Relaxed point defects in ZnMg2As2 (Ibca)

Each is one defect in a periodic cell, named by the atoms that it adds and removes. Nearby atoms may have rearranged, and its site needn't be the most stable one. Unless it was free, the lattice is the bulk crystal's, which may come from another functional.

Zn in place of one As atom (As31Mg32Zn17, charge +5), relaxed in r2SCAN+rVV10:
80
Lattice="0 0 -11.7766 0 12.2606 0 12.2747 0 0" pbc="T T T"
As 6.097 3.022 -11.753
As 3.109 5.804 -11.723
As 0.047 9.2 -11.711
As 9.341 6.405 -11.625
Mg 7.709 4.671 -10.567
Mg 10.502 10.762 -10.608
Mg 4.379 1.412 -10.525
Mg 1.845 7.699 -10.512
Zn 7.503 7.838 -10.259
Zn 4.836 10.572 -10.32
Mg 7.57 1.487 -10.148
Zn 1.749 4.643 -10.112
Zn 10.626 4.933 -10.099
Mg 1.49 10.871 -10.08
Zn 10.548 1.393 -10.044
Mg 4.669 4.572 -10.001
Mg 10.933 7.819 -9.96
As 2.933 2.915 -8.932
As 9.329 3.197 -8.891
As 9.113 9.272 -8.936
As 5.91 0.023 -8.827
As 0.229 6.056 -8.845
As 6.378 6.119 -8.842
As 3.104 9.251 -8.832
As 11.96 12.183 -8.784
Mg 4.681 7.585 -7.593
Mg 1.437 1.329 -7.529
Mg 7.624 10.862 -7.519
Zn 4.675 1.633 -7.359
Zn 10.733 10.489 -7.363
Zn 7.523 4.578 -7.293
Mg 10.903 4.694 -7.278
Zn 1.622 8.032 -7.282
Mg 7.95 7.651 -7.211
Mg 10.571 1.48 -7.058
Mg 1.831 4.515 -7.11
Mg 4.448 10.755 -7.129
As 3.105 0.288 -5.864
As 0.044 3.025 -5.86
As 6.102 3.071 -5.941
As 3.05 6.431 -5.937
As 12.22 9.134 -5.892
As 6.198 9.158 -5.921
As 9.158 5.831 -5.834
As 9.273 11.923 -5.82
Mg 7.789 1.426 -4.744
Mg 4.416 4.677 -4.669
Mg 1.82 10.668 -4.672
Mg 10.421 7.653 -4.569
Zn 1.505 1.66 -4.43
Zn 10.81 4.358 -4.426
Zn 4.715 7.818 -4.445
Zn 7.611 10.504 -4.391
Mg 1.371 7.498 -4.282
Mg 4.685 1.467 -4.191
Mg 7.543 4.636 -4.227
Mg 10.93 10.763 -4.212
As 9.148 2.958 -3.051
As 3.068 3.149 -2.977
As 3.005 9.046 -2.968
As 6.412 12.233 -2.966
As 5.887 6.119 -2.93
As 11.916 6.074 -2.922
As 0.411 12.22 -2.916
As 9.301 9.259 -2.826
Mg 10.56 1.062 -2.142
Mg 1.709 5.034 -1.928
Mg 4.661 10.72 -1.828
Mg 7.633 7.606 -1.718
Mg 10.087 4.793 -1.634
Mg 2.175 1.285 -1.529
Zn 7.497 1.685 -1.502
Zn 4.754 4.422 -1.474
Zn 1.521 10.464 -1.463
Zn 10.927 7.876 -1.44
Mg 4.396 7.605 -1.283
Mg 7.87 10.783 -1.227
As 9.258 0.401 -0.052
As 6.154 9.147 -0.069
As 3.151 11.83 -0.021

Zn in place of one As atom (As31Mg32Zn17, charge -1), relaxed in r2SCAN+rVV10:
80
Lattice="0 0 -11.7766 0 12.2606 0 12.2747 0 0" pbc="T T T"
As 3.069 11.955 -11.752
As 9.147 0.229 -11.741
As 6.163 3.062 -11.745
Zn 12.021 3.293 -11.672
As 3.159 5.913 -11.729
As 0.011 9.174 -11.737
Zn 11.208 1.361 -10.503
Mg 4.42 1.492 -10.49
Mg 7.943 4.617 -10.547
Mg 1.794 7.637 -10.454
Mg 10.495 10.695 -10.497
Zn 1.439 4.392 -10.381
Zn 7.568 7.818 -10.339
Zn 4.703 10.59 -10.258
Mg 4.68 4.677 -10.06
Mg 10.822 7.514 -10.099
Mg 1.497 10.783 -10.064
Mg 7.65 1.432 -10.05
As 9.346 3.086 -8.953
As 5.858 0.027 -8.776
As 3.086 3.019 -8.842
As 6.454 6.098 -8.843
As 0.324 6.177 -8.796
As 9.207 9.139 -8.829
As 3.097 9.198 -8.785
As 12.016 12.087 -8.734
Mg 1.479 1.394 -7.596
Mg 10.839 4.72 -7.585
Mg 4.678 7.524 -7.606
Mg 7.616 10.806 -7.61
Zn 7.66 4.394 -7.382
Zn 4.662 1.758 -7.319
Zn 1.402 7.894 -7.302
Zn 10.775 10.47 -7.297
Mg 10.532 1.489 -7.246
Mg 1.791 4.613 -7.213
Mg 7.894 7.601 -7.171
Mg 4.366 10.782 -7.108
As 0.014 3.05 -5.964
As 9.209 5.821 -5.889
As 3.064 6.437 -5.896
As 6.144 9.182 -5.947
As 9.195 11.983 -5.913
As 3.057 0.338 -5.827
As 6.044 3.128 -5.817
As 0.005 9.27 -5.753
Mg 7.804 1.516 -4.692
Mg 10.507 7.672 -4.626
Zn 10.836 4.409 -4.464
Mg 4.253 4.652 -4.485
Zn 7.566 10.584 -4.46
Mg 1.729 10.848 -4.521
Zn 4.675 7.827 -4.45
Zn 1.417 1.747 -4.349
Mg 7.555 4.723 -4.215
Mg 1.471 7.599 -4.21
Mg 4.586 1.479 -4.076
Mg 10.767 10.933 -4.117
As 9.133 3.041 -3.065
As 6.406 0.018 -2.96
As 11.984 6.167 -3.026
As 3.064 9.232 -2.95
As 9.174 9.212 -2.973
As 5.826 6.159 -2.94
As 0.241 0.1 -2.826
As 2.926 3.083 -2.746
Mg 7.58 7.597 -1.705
Mg 4.658 10.861 -1.696
Mg 10.716 1.58 -1.563
Zn 7.607 1.686 -1.474
Mg 10.42 4.672 -1.481
Mg 1.324 4.84 -1.475
Zn 10.834 7.843 -1.507
Zn 4.659 4.47 -1.416
Zn 1.435 10.596 -1.448
Mg 4.375 7.691 -1.276
Mg 7.88 10.759 -1.299
Mg 1.574 1.555 -0.945
As 9.196 6.46 -0.044
As 6.12 9.233 -0.029

Zn in place of one As atom (As31Mg32Zn17, charge -3), relaxed in r2SCAN+rVV10:
80
Lattice="0 0 -11.7766 0 12.2606 0 12.2747 0 0" pbc="T T T"
As 12.225 9.222 -11.753
As 3.088 11.921 -11.762
Zn 0.155 2.957 -11.711
Mg 7.83 4.614 -10.559
Mg 4.25 1.556 -10.462
Mg 1.742 7.632 -10.545
Mg 10.465 10.773 -10.465
Zn 11.075 1.592 -10.397
Zn 1.325 4.429 -10.361
Zn 4.704 10.524 -10.354
Zn 7.594 7.794 -10.297
Mg 7.576 1.412 -10.142
Mg 4.614 4.733 -10.11
Mg 10.8 7.569 -10.081
Mg 1.436 10.849 -10.093
As 5.826 0.001 -8.86
As 9.115 3.094 -8.892
As 3.052 9.207 -8.876
As 6.399 6.115 -8.817
As 0.311 6.234 -8.788
As 9.196 9.18 -8.795
As 3.162 3.115 -8.687
As 11.956 12.122 -8.708
Mg 1.45 1.455 -7.65
Mg 10.786 4.696 -7.708
Mg 4.623 7.568 -7.64
Mg 7.59 10.856 -7.615
Zn 7.603 4.358 -7.371
Mg 10.429 1.509 -7.274
Zn 4.742 1.767 -7.308
Zn 1.421 7.897 -7.322
Zn 10.835 10.453 -7.251
Mg 1.71 4.653 -7.154
Mg 4.335 10.788 -7.213
Mg 7.872 7.611 -7.146
As 12.188 3.058 -5.989
As 6.103 9.212 -5.981
As 3.046 0.31 -5.91
As 9.237 5.816 -5.928
As 3.069 6.463 -5.897
As 9.194 11.963 -5.895
As 6.255 3.001 -5.775
As 0.045 9.19 -5.736
Mg 4.445 4.616 -4.74
Mg 10.558 7.583 -4.602
Mg 1.765 10.8 -4.569
Mg 7.998 1.512 -4.494
Zn 1.394 1.702 -4.466
Zn 4.688 7.834 -4.454
Zn 7.526 10.604 -4.472
Zn 10.832 4.434 -4.381
Mg 4.651 1.462 -4.203
Mg 7.67 4.686 -4.187
Mg 10.801 10.837 -4.178
Mg 1.503 7.536 -4.123
As 3.015 3.164 -3.129
As 0.257 0.013 -2.956
As 5.865 6.135 -3.013
As 9.159 9.166 -3.037
As 6.399 0.016 -2.939
As 12.002 6.127 -2.914
As 3.101 9.232 -2.943
As 9.226 3.11 -2.849
Mg 7.618 7.535 -1.723
Mg 4.705 10.82 -1.653
Mg 10.95 1.542 -1.497
Zn 4.606 4.447 -1.55
Mg 1.403 4.571 -1.512
Zn 10.801 7.823 -1.497
Zn 1.433 10.616 -1.47
Zn 7.607 1.704 -1.446
Mg 1.822 1.553 -1.298
Mg 4.43 7.654 -1.319
Mg 7.922 10.736 -1.331
Mg 10.675 4.55 -1.063
As 6.197 9.176 -0.075
As 9.165 0.248 -0.02
As 6.04 3.057 -0.005
As 3.128 5.916 -0.044
As 9.191 6.437 0.001

Zn in place of one As atom (As31Mg32Zn17, charge +2, atomic moments summing to 0.4 μB), relaxed in r2SCAN+rVV10:
80
Lattice="0 0 -11.7766 0 12.2606 0 12.2747 0 0" pbc="T T T"
As 9.168 0.3 -11.667
As 0.009 2.984 -11.735
As 6.135 3.074 -11.72
As 6.207 9.12 -11.7
As 12.183 9.228 -11.74
As 3.124 5.84 -11.624
Mg 4.446 1.267 -10.74
Mg 7.891 4.655 -10.451
Mg 1.691 7.683 -10.549
Mg 10.445 10.714 -10.405
Zn 1.443 4.399 -10.271
Zn 4.818 10.57 -10.343
Mg 1.459 11.002 -10.341
Zn 10.809 1.685 -10.203
Zn 7.573 7.738 -10.206
Mg 10.77 7.507 -10.087
Mg 7.619 1.513 -9.997
Mg 4.658 4.539 -9.952
As 2.987 2.756 -8.97
As 2.986 9.351 -8.977
As 5.85 0.046 -8.822
As 9.217 3.143 -8.764
As 0.308 6.146 -8.828
As 11.994 12.21 -8.781
As 6.392 6.06 -8.707
As 9.222 9.094 -8.717
Mg 4.557 7.614 -7.774
Mg 7.617 10.827 -7.685
Mg 10.819 4.773 -7.521
Mg 1.483 1.276 -7.422
Zn 1.369 7.886 -7.377
Zn 4.705 1.757 -7.339
Mg 1.814 4.542 -7.266
Zn 10.823 10.504 -7.315
Mg 4.279 10.844 -7.341
Zn 7.602 4.415 -7.224
Mg 10.521 1.543 -7.133
Mg 7.878 7.58 -7.061
As 0.061 3.071 -5.92
As 3.032 6.476 -5.945
As 6.034 9.265 -5.939
As 9.126 11.983 -5.932
As 6.069 3.085 -5.754
As 9.207 5.803 -5.773
As 12.26 9.169 -5.785
As 3.195 0.23 -5.659
Mg 7.865 1.492 -4.559
Zn 4.79 7.6 -4.584
Mg 4.271 4.638 -4.537
Mg 10.51 7.621 -4.52
Mg 1.578 10.793 -4.525
Zn 10.903 4.428 -4.375
Zn 7.65 10.568 -4.403
Zn 1.432 1.792 -4.297
Mg 4.694 10.736 -4.18
Mg 10.719 10.868 -4.22
Mg 7.588 4.706 -4.083
Mg 1.503 7.605 -4.124
Mg 4.733 1.607 -4.011
As 0.163 0.084 -2.974
As 9.203 3.037 -2.924
As 12.036 6.116 -2.873
As 5.797 6.154 -2.898
As 9.182 9.243 -2.918
As 3.03 3.036 -2.763
As 3.048 9.389 -2.705
As 6.296 12.217 -2.746
Mg 7.589 7.591 -1.701
Mg 10.741 1.416 -1.599
Mg 1.47 4.703 -1.517
Zn 10.818 7.818 -1.454
Zn 7.644 1.756 -1.37
Zn 4.655 4.491 -1.361
Zn 1.293 10.724 -1.418
Mg 1.717 1.321 -1.164
Mg 10.518 4.587 -1.228
Mg 4.396 7.704 -1.169
Mg 7.853 10.73 -1.164
Zn 4.177 11.332 -0.994
As 9.171 6.418 -0.026

Zn in place of one As atom (As31Mg32Zn17, charge +4, atomic moments summing to 0.4 μB), relaxed in r2SCAN+rVV10:
80
Lattice="0 0 -11.7766 0 12.2606 0 12.2747 0 0" pbc="T T T"
As 6.104 3.045 -11.736
As 3.086 5.814 -11.707
As 0.031 9.189 -11.705
As 9.368 6.354 -11.644
Mg 10.511 10.77 -10.585
Mg 4.384 1.43 -10.529
Mg 7.747 4.675 -10.541
Mg 1.812 7.679 -10.47
Zn 10.911 4.631 -10.358
Zn 1.531 4.513 -10.284
Zn 7.537 7.839 -10.27
Zn 4.823 10.561 -10.312
Zn 10.647 1.541 -10.172
Mg 7.594 1.496 -10.115
Mg 1.485 10.862 -10.079
Mg 4.63 4.61 -9.991
Mg 10.869 7.735 -9.972
As 2.907 2.938 -8.973
As 9.315 3.211 -8.884
As 9.124 9.276 -8.918
As 5.9 0.026 -8.828
As 0.243 6.077 -8.845
As 6.386 6.13 -8.84
As 3.092 9.252 -8.813
As 11.967 12.245 -8.841
Mg 4.689 7.598 -7.591
Mg 1.439 1.357 -7.543
Mg 7.621 10.872 -7.521
Zn 4.667 1.641 -7.356
Zn 10.771 10.526 -7.381
Zn 7.519 4.574 -7.285
Mg 10.862 4.747 -7.347
Zn 1.606 7.994 -7.276
Mg 1.815 4.553 -7.182
Mg 7.938 7.667 -7.202
Mg 10.551 1.51 -7.115
Mg 4.432 10.773 -7.123
As 3.09 0.313 -5.86
As 0.028 3.059 -5.897
As 6.099 3.07 -5.909
As 3.073 6.421 -5.943
As 12.224 9.143 -5.889
As 6.188 9.181 -5.915
As 9.146 5.848 -5.83
As 9.278 11.943 -5.838
Mg 7.826 1.451 -4.701
Mg 1.801 10.691 -4.677
Mg 4.395 4.665 -4.632
Mg 10.436 7.654 -4.564
Zn 1.471 1.698 -4.432
Zn 10.798 4.382 -4.437
Zn 4.717 7.817 -4.448
Zn 7.626 10.516 -4.393
Mg 1.429 7.491 -4.256
Mg 4.672 1.449 -4.157
Mg 7.557 4.666 -4.184
Mg 10.903 10.766 -4.205
As 9.168 2.999 -3.007
As 3.028 9.1 -2.988
As 6.433 12.242 -2.955
As 3.044 3.131 -2.94
As 5.866 6.128 -2.921
As 11.943 6.086 -2.948
As 0.387 12.227 -2.921
As 9.284 9.241 -2.83
Mg 10.543 1.066 -2.117
Mg 1.619 4.94 -1.818
Mg 4.672 10.743 -1.811
Mg 7.672 7.534 -1.687
Mg 2.084 1.308 -1.466
Zn 7.505 1.702 -1.479
Zn 4.721 4.439 -1.45
Mg 10.362 4.635 -1.475
Zn 1.506 10.459 -1.458
Zn 10.911 7.832 -1.432
Mg 4.358 7.609 -1.3
Mg 7.869 10.763 -1.222
As 6.14 9.132 -0.067
As 9.241 0.392 -0.038
As 3.143 11.838 -0.02

Zn in place of one As atom (As31Mg32Zn17, charge -2, atomic moments summing to 0.3 μB), relaxed in r2SCAN+rVV10:
80
Lattice="0 0 -11.7766 0 12.2606 0 12.2747 0 0" pbc="T T T"
As 9.21 6.428 -11.775
Zn 0.123 2.974 -11.689
As 12.227 9.222 -11.75
Mg 7.842 4.618 -10.553
Mg 4.297 1.544 -10.451
Mg 1.745 7.634 -10.549
Mg 10.456 10.766 -10.464
Zn 10.954 1.654 -10.377
Zn 1.371 4.423 -10.328
Zn 7.591 7.803 -10.283
Zn 4.698 10.574 -10.343
Mg 7.58 1.42 -10.128
Mg 4.634 4.73 -10.092
Mg 10.805 7.569 -10.07
Mg 1.433 10.851 -10.095
As 9.142 3.092 -8.891
As 3.062 9.211 -8.892
As 5.837 0.009 -8.84
As 6.415 6.109 -8.808
As 0.319 6.221 -8.796
As 9.201 9.171 -8.787
As 3.146 3.106 -8.712
As 11.946 12.151 -8.745
Mg 1.443 1.447 -7.655
Mg 10.798 4.701 -7.691
Mg 4.634 7.568 -7.643
Mg 7.595 10.841 -7.606
Zn 7.614 4.363 -7.367
Mg 10.436 1.505 -7.254
Zn 4.732 1.76 -7.313
Zn 1.429 7.895 -7.339
Zn 10.847 10.474 -7.263
Mg 1.721 4.651 -7.15
Mg 4.335 10.78 -7.212
Mg 7.877 7.611 -7.131
As 12.201 3.056 -5.988
As 6.102 9.207 -5.972
As 3.042 0.31 -5.917
As 9.236 5.806 -5.918
As 3.07 6.47 -5.899
As 9.197 11.955 -5.892
As 6.24 3.019 -5.79
As 0.045 9.178 -5.745
Mg 4.448 4.634 -4.728
Mg 10.549 7.579 -4.598
Mg 1.778 10.785 -4.572
Mg 7.979 1.496 -4.514
Zn 1.404 1.701 -4.483
Zn 7.532 10.59 -4.469
Zn 10.839 4.426 -4.399
Zn 4.687 7.834 -4.446
Mg 4.66 1.447 -4.214
Mg 7.668 4.687 -4.175
Mg 10.798 10.827 -4.181
Mg 1.506 7.534 -4.12
As 3.04 3.152 -3.112
As 0.26 0.005 -2.959
As 5.871 6.137 -2.998
As 9.165 9.16 -3.023
As 6.399 0.006 -2.943
As 9.236 3.077 -2.872
As 12.009 6.11 -2.904
As 3.099 9.225 -2.93
Mg 7.619 7.536 -1.709
Mg 4.681 10.843 -1.649
Mg 10.91 1.494 -1.511
Zn 4.631 4.459 -1.532
Mg 1.441 4.593 -1.529
Zn 10.809 7.831 -1.49
Zn 1.429 10.599 -1.468
Mg 1.805 1.557 -1.406
Zn 7.592 1.691 -1.445
Mg 4.429 7.657 -1.299
Mg 7.905 10.727 -1.327
Mg 10.618 4.566 -1.18
As 9.141 0.239 -0.012
As 6.061 3.061 0.001
As 3.138 5.905 -0.025
As 6.175 9.188 -0.044
As 3.045 11.985 -0.003

One Zn vacancy (As64Mg64Zn31, charge -2), relaxed in r2SCAN+rVV10:
159
Lattice="0 -12.2606 -11.7766 0 -12.2606 11.7766 -12.2747 0 -11.7766" pbc="T T T"
Mg -10.688 -10.84 -19.381
As -12.266 -9.2 -17.691
As -9.31 -12.056 -17.645
Mg -10.541 -13.808 -16.36
Mg -7.587 -10.838 -16.25
Zn -10.826 -10.663 -16.226
Mg -10.79 -16.992 -15.976
As -5.875 -12.224 -14.759
As -9.159 -9.242 -14.766
As -9.221 -15.361 -14.694
As -12.029 -12.29 -14.676
Mg -10.793 -19.82 -13.458
Mg -7.623 -13.67 -13.53
Mg -10.767 -7.598 -13.541
Zn -4.681 -10.565 -13.26
Zn -7.589 -7.874 -13.269
Zn -10.836 -13.973 -13.224
Mg -4.381 -13.734 -13.105
Mg -10.488 -10.771 -13.107
Mg -7.897 -16.887 -13.045
As -6.121 -15.303 -11.856
As -9.198 -18.682 -11.781
As -9.2 -12.572 -11.781
As -3.056 -11.963 -11.793
As -12.246 -9.208 -11.842
As -9.209 -6.457 -11.804
As -6.118 -9.2 -11.727
As -12.251 -3.065 -11.734
Mg -10.518 -16.913 -10.481
Mg -1.733 -13.754 -10.5
Mg -7.89 -10.761 -10.51
Mg -4.35 -7.639 -10.498
Mg -10.479 -4.63 -10.5
Zn -10.812 -20.141 -10.28
Zn -4.682 -16.679 -10.342
Zn -7.58 -13.968 -10.34
Zn -1.414 -10.57 -10.33
Zn -10.825 -7.828 -10.337
Mg -10.8 -13.695 -10.078
Mg -4.646 -10.842 -10.086
Mg -7.598 -7.555 -10.096
Mg -10.747 -1.425 -10.073
Mg -7.637 -19.825 -10.043
As -9.28 -21.382 -8.855
As -5.837 -18.372 -8.864
As -9.17 -3.076 -8.856
As -11.997 -18.374 -8.815
As -9.195 -15.33 -8.838
As -3.051 -15.322 -8.847
As -6.416 -12.267 -8.843
As -0.249 -12.255 -8.838
As -9.192 -9.199 -8.841
As -3.051 -9.208 -8.833
As -11.969 -6.134 -8.837
As -5.838 -6.133 -8.839
Mg -7.604 -16.978 -7.589
Mg -4.65 -13.694 -7.596
Mg -10.797 -10.833 -7.594
Mg -1.45 -7.573 -7.574
Mg -7.586 -4.673 -7.584
Zn -4.727 -20.118 -7.362
Zn -1.409 -13.962 -7.359
Zn -7.572 -10.559 -7.354
Zn -4.675 -7.834 -7.353
Zn -10.779 -4.411 -7.369
Zn -10.829 -16.696 -7.334
Mg -10.501 -19.898 -7.155
Mg -4.354 -16.902 -7.192
Mg -7.89 -13.769 -7.178
Mg -1.712 -10.762 -7.17
Mg -10.499 -7.629 -7.176
Mg -4.375 -4.623 -7.153
Mg -7.898 -1.411 -7.19
As -3.059 -18.703 -5.904
As -9.2 -18.073 -5.872
As -6.12 -15.33 -5.944
As -3.05 -12.567 -5.902
As -9.193 -11.956 -5.892
As -12.264 -9.196 -5.949
As -3.065 -6.442 -5.883
As -9.177 -5.834 -5.897
As -6.142 -3.055 -5.928
As -6.09 -21.428 -5.844
As -0.011 -15.371 -5.848
As -12.262 -15.317 -5.822
As -6.117 -9.205 -5.838
Mg -4.373 -22.972 -4.634
Mg -7.849 -19.92 -4.648
Mg -1.759 -16.917 -4.625
Mg -10.496 -13.759 -4.593
Mg -4.344 -10.764 -4.595
Mg -7.883 -7.633 -4.595
Mg -1.753 -4.629 -4.61
Zn -1.461 -20.094 -4.445
Zn -7.567 -16.702 -4.421
Zn -4.671 -13.968 -4.436
Zn -10.82 -10.555 -4.425
Zn -1.434 -7.841 -4.427
Zn -7.566 -4.424 -4.419
Zn -4.7 -1.672 -4.434
Mg -4.695 -19.875 -4.23
Mg -10.788 -16.954 -4.168
Mg -1.463 -13.712 -4.203
Mg -7.594 -10.84 -4.182
Mg -4.655 -7.56 -4.178
As -0.274 -18.406 -2.953
As -3.05 -15.345 -2.957
As -3.057 -3.065 -2.953
As -3.041 -21.46 -2.939
As -6.419 -18.404 -2.941
As -9.188 -15.317 -2.934
As -11.962 -12.26 -2.938
As -5.827 -12.268 -2.943
As -9.192 -9.194 -2.945
As -3.072 -9.196 -2.918
As -6.413 -6.138 -2.928
As -0.278 -6.128 -2.945
Mg -1.445 -23.078 -1.703
Mg -4.644 -16.999 -1.732
Mg -7.582 -13.693 -1.686
Mg -1.488 -10.85 -1.67
Mg -4.649 -4.699 -1.706
Zn -1.424 -16.703 -1.467
Zn -1.433 -4.42 -1.462
Zn -10.778 -13.927 -1.424
Zn -4.712 -10.555 -1.416
Zn -7.572 -7.836 -1.419
Mg -1.754 -19.907 -1.292
Mg -7.881 -16.918 -1.301
Mg -4.338 -13.782 -1.29
Mg -10.468 -10.758 -1.252
Mg -1.736 -7.633 -1.278
As 0 -21.455 -0.071
As -6.095 -15.382 -0.116
As -3.047 -18.092 -0.003
As -9.147 -12.554 0.023
As -3.089 -11.958 0.024
As -3.054 -5.829 -0.001
As -0.003 -15.336 0.063
As -6.168 -9.227 0.092
Mg -1.77 -13.766 1.295
Mg -4.389 -7.651 1.257
Zn -4.671 -16.695 1.448
Zn -7.402 -13.969 1.441
Zn -1.445 -10.557 1.45
Mg -7.913 -10.773 1.5
Mg -1.469 -16.97 1.719
Mg -1.448 -4.699 1.689
Mg -4.697 -10.878 1.762
As -6.425 -12.325 2.945
As -0.282 -12.264 2.946
As -3.047 -9.196 2.913
As -3.057 -15.34 2.96
Mg -4.672 -13.681 4.161
Mg -1.472 -7.55 4.167
Zn -1.449 -13.96 4.445
Mg -1.77 -10.753 4.599
As -3.06 -12.566 5.888
Mg -1.462 -13.673 7.598
